Relaxed structures from a DFT study of Cu on Co's site at the prismatic ⟨a⟩ edge dislocation in Co (P63/mmc)

They can include metastable forms and reference structures, such as a clean host or a free molecule. Learned potentials proposed many of the starting structures, and made any amorphous part.

The defect in the dipole's cell (Co647Cu, net moment 1071.3 μB), relaxed in RPBE with the first 416 atoms held:
648
Lattice="34.2018 0 0 1.196 26.1624 0 0 0 8.156" pbc="T T T"
Co 23.13 1.136 0.001
Co 25.724 1.114 0.001
Co 20.522 1.218 0.001
Co 28.325 1.156 0.001
Co 30.947 1.248 0.001
Co 17.907 1.325 0.001
Co 15.282 1.448 0.001
Co 33.582 1.363 0.001
Co 2.027 1.491 0.001
Co 4.681 1.609 0.001
Co 12.645 1.569 0.001
Co 7.336 1.68 0.001
Co 10.004 1.654 0.001
Co 21.863 3.33 0.001
Co 24.433 3.286 0.001
Co 27.003 3.29 0.001
Co 29.584 3.343 0.001
Co 19.279 3.416 0.001
Co 32.184 3.433 0.001
Co 0.604 3.548 0.001
Co 16.681 3.523 0.001
Co 14.055 3.643 0.001
Co 3.256 3.677 0.001
Co 5.948 3.788 0.001
Co 8.689 3.794 0.001
Co 11.393 3.764 0.001
Co 20.625 5.539 0.001
Co 23.17 5.476 0.001
Co 25.712 5.454 0
Co 28.258 5.478 0
Co 30.814 5.542 0
Co 18.069 5.632 0.001
Co 33.387 5.639 0
Co 15.489 5.74 0.001
Co 1.791 5.756 0
Co 4.462 5.893 0
Co 12.86 5.859 0.001
Co 7.307 5.96 0.001
Co 10.089 5.976 0.001
Co 31.973 7.774 0
Co 16.964 7.889 0.001
Co 34.456 7.896 0.001
Co 14.511 8.026 0.001
Co 2.693 8.055 0.001
Co 12.108 8.194 0.001
Co 5.075 8.252 0.001
Co 7.418 8.374 0.002
Co 9.756 8.363 0.001
Co 1.332 10.203 0.001
Co 15.864 10.191 0.001
Co 13.442 10.341 0.001
Co 3.75 10.373 0.001
Co 6.172 10.517 0.001
Co 11.025 10.488 0.001
Co 8.597 10.565 0.001
Co 2.466 12.515 0.001
Co 14.72 12.501 0.001
Co 4.905 12.645 0.001
Co 12.286 12.629 0.001
Co 7.365 12.718 0.001
Co 9.833 12.71 0.001
Co 3.648 14.791 0.001
Co 13.531 14.785 0.001
Co 6.114 14.875 0.001
Co 8.594 14.902 0.001
Co 11.071 14.87 0.001
Co 2.369 16.935 0.001
Co 14.794 16.94 0.001
Co 4.845 17.024 0.001
Co 12.322 17.026 0.001
Co 7.337 17.072 0.001
Co 9.833 17.072 0.001
Co 1.031 19.062 0.001
Co 16.109 19.079 0.001
Co 3.535 19.158 0.001
Co 6.054 19.223 0.001
Co 8.577 19.248 0.001
Co 11.097 19.229 0.001
Co 13.61 19.169 0.001
Co 2.163 21.256 0.001
Co 4.732 21.344 0.001
Co 14.95 21.284 0.001
Co 7.291 21.399 0.001
Co 9.845 21.406 0.001
Co 12.396 21.365 0.001
Co 18.925 23.246 0.001
Co 32.335 23.191 0.001
Co 34.966 23.315 0.001
Co 3.377 23.429 0.001
Co 16.319 23.366 0.001
Co 5.975 23.517 0.001
Co 11.141 23.542 0.001
Co 13.726 23.47 0.001
Co 8.561 23.56 0.001
Co 30.901 25.236 0.001
Co 20.338 25.301 0.001
Co 17.711 25.425 0.001
Co 33.546 25.354 0.001
Co 1.986 25.481 0.001
Co 15.089 25.548 0.001
Co 4.62 25.599 0.001
Co 12.473 25.646 0.001
Co 7.243 25.683 0.001
Co 9.857 25.705 0.001
Co 21.805 0.52 2.04
Co 24.421 0.459 2.04
Co 27.035 0.479 2.04
Co 19.189 0.621 2.04
Co 29.657 0.562 2.04
Co 16.566 0.744 2.04
Co 32.291 0.679 2.04
Co 0.731 0.806 2.04
Co 3.376 0.924 2.04
Co 13.939 0.867 2.04
Co 6.025 1.021 2.04
Co 8.662 1.047 2.04
Co 11.309 0.97 2.04
Co 23.138 2.623 2.04
Co 25.718 2.604 2.04
Co 28.304 2.644 2.04
Co 20.552 2.698 2.04
Co 30.901 2.732 2.04
Co 17.96 2.802 2.04
Co 33.513 2.845 2.04
Co 15.352 2.922 2.04
Co 1.942 2.969 2.04
Co 12.724 3.042 2.04
Co 4.597 3.087 2.04
Co 10.064 3.137 2.04
Co 7.308 3.195 2.04
Co 21.884 4.802 2.04
Co 24.435 4.759 2.039
Co 26.988 4.764 2.04
Co 29.547 4.817 2.04
Co 19.329 4.884 2.04
Co 32.116 4.905 2.04
Co 0.498 5.011 2.04
Co 16.766 4.986 2.04
Co 3.113 5.12 2.04
Co 14.178 5.092 2.04
Co 5.794 5.2 2.04
Co 8.76 5.176 2.04
Co 11.54 5.184 2.04
Co 18.172 7.089 2.04
Co 33.251 7.098 2.04
Co 1.523 7.213 2.04
Co 15.695 7.195 2.04
Co 3.937 7.349 2.04
Co 13.263 7.314 2.04
Co 10.896 7.438 2.04
Co 6.281 7.463 2.041
Co 8.582 7.479 2.041
Co 17.037 9.339 2.04
Co 34.367 9.346 2.04
Co 2.593 9.495 2.04
Co 14.605 9.47 2.04
Co 12.192 9.616 2.04
Co 5.001 9.655 2.04
Co 9.791 9.741 2.04
Co 7.399 9.761 2.041
Co 1.31 11.644 2.04
Co 15.879 11.634 2.04
Co 3.734 11.798 2.04
Co 13.454 11.774 2.04
Co 6.161 11.919 2.04
Co 11.028 11.897 2.04
Co 8.596 11.958 2.04
Co 14.705 13.942 2.04
Co 2.472 13.952 2.04
Co 4.911 14.076 2.04
Co 7.362 14.142 2.04
Co 9.819 14.136 2.04
Co 12.267 14.062 2.04
Co 3.635 16.233 2.04
Co 13.528 16.227 2.04
Co 6.105 16.314 2.04
Co 8.584 16.34 2.04
Co 11.061 16.309 2.04
Co 2.308 18.386 2.04
Co 14.834 18.39 2.04
Co 4.811 18.475 2.04
Co 7.321 18.523 2.04
Co 9.83 18.522 2.04
Co 12.336 18.475 2.04
Co 16.21 20.536 2.04
Co 35.093 20.521 2.04
Co 3.465 20.619 2.04
Co 13.654 20.628 2.04
Co 6.022 20.685 2.04
Co 8.568 20.71 2.04
Co 11.11 20.689 2.04
Co 17.597 22.646 2.04
Co 33.674 22.612 2.04
Co 2.094 22.727 2.04
Co 4.695 22.818 2.04
Co 12.416 22.836 2.04
Co 14.999 22.752 2.04
Co 7.276 22.873 2.04
Co 9.846 22.879 2.04
Co 18.995 24.721 2.04
Co 32.25 24.669 2.04
Co 16.37 24.843 2.04
Co 34.897 24.797 2.04
Co 3.33 24.912 2.04
Co 5.953 25.005 2.04
Co 8.555 25.049 2.04
Co 11.148 25.03 2.04
Co 13.756 24.95 2.04
Co 23.13 1.136 4.079
Co 25.724 1.114 4.079
Co 20.522 1.218 4.079
Co 28.325 1.156 4.079
Co 30.947 1.248 4.079
Co 17.907 1.325 4.079
Co 15.282 1.448 4.079
Co 33.582 1.363 4.079
Co 2.027 1.491 4.079
Co 4.681 1.609 4.079
Co 12.645 1.569 4.079
Co 7.336 1.68 4.079
Co 10.004 1.654 4.079
Co 21.863 3.33 4.079
Co 24.433 3.286 4.079
Co 27.003 3.29 4.079
Co 29.584 3.343 4.079
Co 19.279 3.416 4.079
Co 32.184 3.433 4.079
Co 0.604 3.548 4.078
Co 16.681 3.523 4.079
Co 14.055 3.643 4.079
Co 3.256 3.677 4.079
Co 5.948 3.788 4.079
Co 8.689 3.794 4.079
Co 11.393 3.764 4.079
Co 20.625 5.539 4.079
Co 23.17 5.476 4.079
Co 25.712 5.454 4.078
Co 28.258 5.478 4.078
Co 30.814 5.542 4.078
Co 18.069 5.632 4.079
Co 33.387 5.639 4.078
Co 15.489 5.74 4.079
Co 1.791 5.756 4.078
Co 4.462 5.893 4.078
Co 12.86 5.859 4.079
Co 7.307 5.96 4.079
Co 10.089 5.976 4.079
Co 31.973 7.774 4.078
Co 16.964 7.889 4.079
Co 34.456 7.897 4.079
Co 14.511 8.026 4.079
Co 2.693 8.055 4.079
Co 12.108 8.194 4.079
Co 5.075 8.252 4.079
Co 7.418 8.374 4.08
Co 9.756 8.363 4.079
Co 1.332 10.203 4.079
Co 15.864 10.191 4.079
Co 13.442 10.341 4.079
Co 3.75 10.373 4.079
Co 6.172 10.517 4.079
Co 11.025 10.488 4.079
Co 8.597 10.565 4.079
Co 2.466 12.515 4.079
Co 14.72 12.501 4.079
Co 4.905 12.645 4.079
Co 12.286 12.629 4.079
Co 7.365 12.718 4.079
Co 9.833 12.71 4.079
Co 3.648 14.791 4.079
Co 13.531 14.785 4.079
Co 6.114 14.875 4.079
Co 8.594 14.902 4.079
Co 11.071 14.87 4.079
Co 2.369 16.935 4.079
Co 14.794 16.94 4.079
Co 4.845 17.024 4.079
Co 12.322 17.026 4.079
Co 7.337 17.072 4.079
Co 9.833 17.072 4.079
Co 1.031 19.062 4.079
Co 16.109 19.079 4.079
Co 3.535 19.158 4.079
Co 6.054 19.223 4.079
Co 8.577 19.248 4.079
Co 11.097 19.229 4.079
Co 13.61 19.169 4.079
Co 2.163 21.256 4.079
Co 4.732 21.344 4.079
Co 14.95 21.284 4.079
Co 7.291 21.399 4.079
Co 9.845 21.406 4.079
Co 12.396 21.365 4.079
Co 18.925 23.246 4.079
Co 32.335 23.191 4.079
Co 34.966 23.315 4.079
Co 3.377 23.429 4.079
Co 16.319 23.366 4.079
Co 5.975 23.517 4.079
Co 11.141 23.542 4.079
Co 13.726 23.47 4.079
Co 8.561 23.56 4.079
Co 30.901 25.236 4.079
Co 20.338 25.301 4.079
Co 17.711 25.425 4.079
Co 33.546 25.354 4.079
Co 1.986 25.481 4.079
Co 15.089 25.548 4.079
Co 4.62 25.599 4.079
Co 12.473 25.646 4.079
Co 7.243 25.683 4.079
Co 9.857 25.705 4.079
Co 21.805 0.52 6.118
Co 24.421 0.459 6.118
Co 27.035 0.479 6.118
Co 19.189 0.621 6.118
Co 29.657 0.562 6.118
Co 16.566 0.744 6.118
Co 32.291 0.679 6.118
Co 0.731 0.806 6.118
Co 3.376 0.924 6.118
Co 13.939 0.867 6.118
Co 6.025 1.021 6.118
Co 8.662 1.047 6.118
Co 11.309 0.97 6.118
Co 23.138 2.623 6.118
Co 25.718 2.604 6.118
Co 28.304 2.644 6.118
Co 20.552 2.698 6.118
Co 30.901 2.732 6.118
Co 17.96 2.802 6.118
Co 33.513 2.845 6.118
Co 15.352 2.922 6.118
Co 1.942 2.969 6.118
Co 12.724 3.042 6.118
Co 4.597 3.087 6.118
Co 10.064 3.137 6.118
Co 7.308 3.195 6.118
Co 21.884 4.802 6.118
Co 24.435 4.759 6.117
Co 26.988 4.764 6.118
Co 29.547 4.817 6.118
Co 19.329 4.884 6.118
Co 32.116 4.905 6.118
Co 0.498 5.011 6.118
Co 16.766 4.986 6.118
Co 3.113 5.12 6.118
Co 14.178 5.092 6.118
Co 5.794 5.2 6.118
Co 8.76 5.176 6.118
Co 11.54 5.184 6.118
Co 18.172 7.089 6.118
Co 33.251 7.098 6.118
Co 1.523 7.213 6.118
Co 15.695 7.195 6.118
Co 3.937 7.349 6.118
Co 13.263 7.314 6.118
Co 10.896 7.438 6.118
Co 6.281 7.463 6.119
Co 8.582 7.479 6.119
Co 17.037 9.339 6.118
Co 34.367 9.346 6.118
Co 2.593 9.495 6.118
Co 14.605 9.47 6.118
Co 12.192 9.616 6.118
Co 5.001 9.655 6.118
Co 9.791 9.741 6.118
Co 7.399 9.761 6.119
Co 1.31 11.644 6.118
Co 15.879 11.634 6.118
Co 3.734 11.798 6.118
Co 13.454 11.774 6.118
Co 6.161 11.919 6.118
Co 11.028 11.897 6.118
Co 8.596 11.958 6.118
Co 14.705 13.942 6.118
Co 2.472 13.952 6.118
Co 4.911 14.076 6.118
Co 7.362 14.142 6.118
Co 9.819 14.136 6.118
Co 12.267 14.062 6.118
Co 3.635 16.233 6.118
Co 13.528 16.227 6.118
Co 6.105 16.314 6.118
Co 8.584 16.34 6.118
Co 11.061 16.309 6.118
Co 2.308 18.386 6.118
Co 14.834 18.39 6.118
Co 4.811 18.475 6.118
Co 7.321 18.523 6.118
Co 9.83 18.522 6.118
Co 12.336 18.475 6.118
Co 16.21 20.536 6.118
Co 35.093 20.521 6.118
Co 3.465 20.619 6.118
Co 13.654 20.628 6.118
Co 6.022 20.685 6.118
Co 8.568 20.71 6.118
Co 11.11 20.689 6.118
Co 17.597 22.646 6.118
Co 33.674 22.612 6.118
Co 2.094 22.727 6.118
Co 4.695 22.818 6.118
Co 12.416 22.836 6.118
Co 14.999 22.752 6.118
Co 7.276 22.873 6.118
Co 9.846 22.879 6.118
Co 18.995 24.721 6.118
Co 32.25 24.669 6.118
Co 16.37 24.843 6.118
Co 34.897 24.797 6.118
Co 3.33 24.912 6.118
Co 5.953 25.005 6.118
Co 8.555 25.049 6.118
Co 11.148 25.03 6.118
Co 13.756 24.95 6.118
Co 24.45 7.641 0.001
Co 26.961 7.639 0
Co 21.944 7.69 0.001
Co 29.471 7.685 0
Co 19.447 7.778 0.001
Co 25.698 9.82 0
Co 28.178 9.846 0.001
Co 20.754 9.941 0.001
Co 23.221 9.855 0.001
Co 30.648 9.928 0
Co 18.301 10.056 0.001
Co 33.101 10.05 0.001
Co 22.016 12.106 0
Co 29.372 12.085 0
Co 19.578 12.227 0.001
Co 31.811 12.207 0
Co 17.148 12.363 0.001
Co 34.24 12.359 0.001
Co 28.121 14.243 0.005
Co 23.255 14.271 0.006
Co 20.831 14.396 0.001
Co 30.549 14.362 0.001
Co 18.405 14.535 0.001
Co 32.973 14.515 0.001
Co 1.202 14.666 0.001
Co 15.973 14.668 0.001
Co 19.679 16.699 0.002
Co 31.691 16.664 0.001
Co 17.246 16.829 0.001
Co 34.118 16.813 0.001
Co 23.389 18.732 -0.001
Co 30.349 18.812 0
Co 21.02 18.856 0.001
Co 32.761 18.947 0.001
Co 18.586 18.973 0.001
Co 22.736 20.984 0.001
Co 25.506 20.994 0.003
Co 28.479 20.966 0.001
Co 31.164 21.041 0.001
Co 20.099 21.076 0.001
Co 33.781 21.149 0.001
Co 17.513 21.182 0.001
Co 24.209 23.033 0.001
Co 26.966 22.969 0.001
Co 21.552 23.127 0.001
Co 29.68 23.075 0.001
Co 25.615 25.118 0.001
Co 28.252 25.141 0.001
Co 22.967 25.198 0.001
Co 23.182 6.935 2.04
Co 25.704 6.915 2.039
Co 28.227 6.938 2.039
Co 20.67 6.997 2.04
Co 30.746 7.003 2.039
Co 21.958 9.138 2.04
Co 24.447 9.091 2.04
Co 26.946 9.089 2.039
Co 29.439 9.135 2.039
Co 19.488 9.227 2.04
Co 31.914 9.225 2.039
Co 23.211 11.294 2.04
Co 25.688 11.252 2.039
Co 28.17 11.285 2.039
Co 20.752 11.383 2.04
Co 30.635 11.37 2.039
Co 18.31 11.501 2.04
Co 33.081 11.494 2.04
Co 24.45 13.434 2.04
Co 26.917 13.425 2.04
Co 21.997 13.538 2.04
Co 29.378 13.515 2.039
Co 31.816 13.646 2.04
Co 19.564 13.669 2.04
Co 17.135 13.806 2.04
Co 34.245 13.8 2.04
Cu 25.683 15.597 2.039
Co 23.246 15.691 2.04
Co 28.122 15.653 2.04
Co 20.843 15.83 2.04
Co 30.531 15.787 2.039
Co 18.417 15.979 2.04
Co 32.953 15.956 2.04
Co 1.182 16.109 2.04
Co 15.982 16.113 2.04
Co 24.527 17.815 2.038
Co 26.871 17.796 2.04
Co 29.211 17.913 2.039
Co 22.176 17.982 2.04
Co 19.772 18.144 2.04
Co 31.59 18.103 2.04
Co 17.317 18.279 2.04
Co 34.029 18.263 2.04
Co 24.18 20.191 2.041
Co 26.969 20.205 2.039
Co 21.414 20.312 2.04
Co 29.813 20.27 2.04
Co 18.788 20.429 2.04
Co 32.487 20.404 2.04
Co 22.881 22.405 2.04
Co 25.585 22.374 2.04
Co 28.326 22.375 2.04
Co 20.221 22.527 2.04
Co 31.02 22.484 2.04
Co 24.271 24.514 2.04
Co 26.941 24.484 2.04
Co 21.631 24.599 2.04
Co 29.596 24.553 2.04
Co 24.45 7.641 4.078
Co 26.961 7.639 4.078
Co 21.945 7.69 4.079
Co 29.471 7.685 4.078
Co 19.447 7.778 4.079
Co 25.698 9.82 4.079
Co 28.178 9.846 4.078
Co 20.754 9.94 4.079
Co 23.221 9.855 4.078
Co 30.647 9.928 4.078
Co 18.301 10.056 4.079
Co 33.101 10.051 4.079
Co 24.463 12.022 4.08
Co 26.921 12.014 4.08
Co 22.016 12.106 4.079
Co 29.372 12.085 4.079
Co 19.578 12.227 4.079
Co 31.811 12.207 4.079
Co 17.148 12.363 4.079
Co 34.24 12.359 4.079
Co 25.688 14.194 4.096
Co 28.122 14.243 4.073
Co 23.255 14.271 4.073
Co 20.831 14.396 4.079
Co 30.549 14.362 4.078
Co 18.405 14.535 4.079
Co 32.973 14.515 4.079
Co 1.202 14.666 4.079
Co 15.973 14.668 4.079
Co 24.494 16.432 4.092
Co 26.885 16.409 4.092
Co 29.283 16.505 4.08
Co 22.091 16.555 4.081
Co 19.679 16.699 4.078
Co 31.691 16.664 4.078
Co 17.246 16.829 4.079
Co 34.118 16.813 4.079
Co 23.389 18.732 4.081
Co 25.705 18.696 4.091
Co 28.007 18.701 4.081
Co 30.349 18.812 4.079
Co 21.02 18.856 4.079
Co 32.761 18.947 4.079
Co 18.586 18.973 4.079
Co 22.736 20.984 4.079
Co 25.505 20.994 4.077
Co 28.479 20.966 4.079
Co 31.164 21.041 4.079
Co 20.099 21.076 4.079
Co 33.781 21.149 4.079
Co 17.513 21.182 4.079
Co 24.209 23.034 4.079
Co 26.966 22.969 4.079
Co 21.552 23.127 4.079
Co 29.68 23.074 4.079
Co 25.615 25.118 4.079
Co 28.252 25.141 4.079
Co 22.967 25.199 4.079
Co 23.183 6.936 6.118
Co 25.704 6.915 6.117
Co 28.227 6.939 6.117
Co 20.67 6.997 6.118
Co 30.746 7.003 6.117
Co 21.959 9.14 6.118
Co 24.447 9.09 6.117
Co 26.945 9.089 6.117
Co 29.438 9.137 6.117
Co 19.488 9.227 6.118
Co 31.914 9.225 6.117
Co 23.211 11.294 6.117
Co 25.688 11.258 6.118
Co 28.169 11.285 6.117
Co 20.752 11.383 6.118
Co 30.635 11.369 6.117
Co 18.31 11.501 6.118
Co 33.081 11.494 6.118
Co 26.917 13.441 6.118
Co 21.999 13.54 6.118
Co 24.45 13.451 6.117
Co 29.376 13.517 6.117
Co 31.817 13.645 6.117
Co 19.564 13.668 6.118
Co 17.136 13.806 6.118
Co 34.245 13.8 6.118
Co 25.685 15.594 6.118
Co 28.11 15.645 6.118
Co 23.259 15.68 6.117
Co 20.841 15.83 6.118
Co 30.534 15.786 6.117
Co 18.419 15.979 6.118
Co 32.951 15.956 6.118
Co 1.182 16.109 6.118
Co 15.981 16.112 6.118
Co 24.526 17.8 6.117
Co 26.871 17.788 6.118
Co 29.215 17.908 6.117
Co 22.173 17.979 6.118
Co 19.77 18.144 6.118
Co 31.593 18.103 6.118
Co 17.317 18.279 6.118
Co 34.029 18.263 6.118
Co 24.186 20.188 6.118
Co 26.962 20.206 6.117
Co 21.415 20.311 6.118
Co 29.81 20.267 6.118
Co 18.788 20.429 6.118
Co 32.486 20.404 6.118
Co 22.882 22.404 6.118
Co 25.585 22.371 6.118
Co 28.327 22.375 6.118
Co 20.221 22.526 6.118
Co 31.02 22.483 6.118
Co 24.272 24.514 6.118
Co 26.94 24.484 6.118
Co 21.631 24.599 6.118
Co 29.596 24.553 6.118
Co 25.689 14.193 8.138
Co 24.493 16.432 8.143
Co 26.885 16.409 8.14
Co 25.705 18.696 8.143
Co 24.463 12.022 8.155
Co 26.921 12.014 8.155
Co 29.283 16.506 8.154
Co 22.091 16.555 8.154
Co 28.007 18.701 8.153
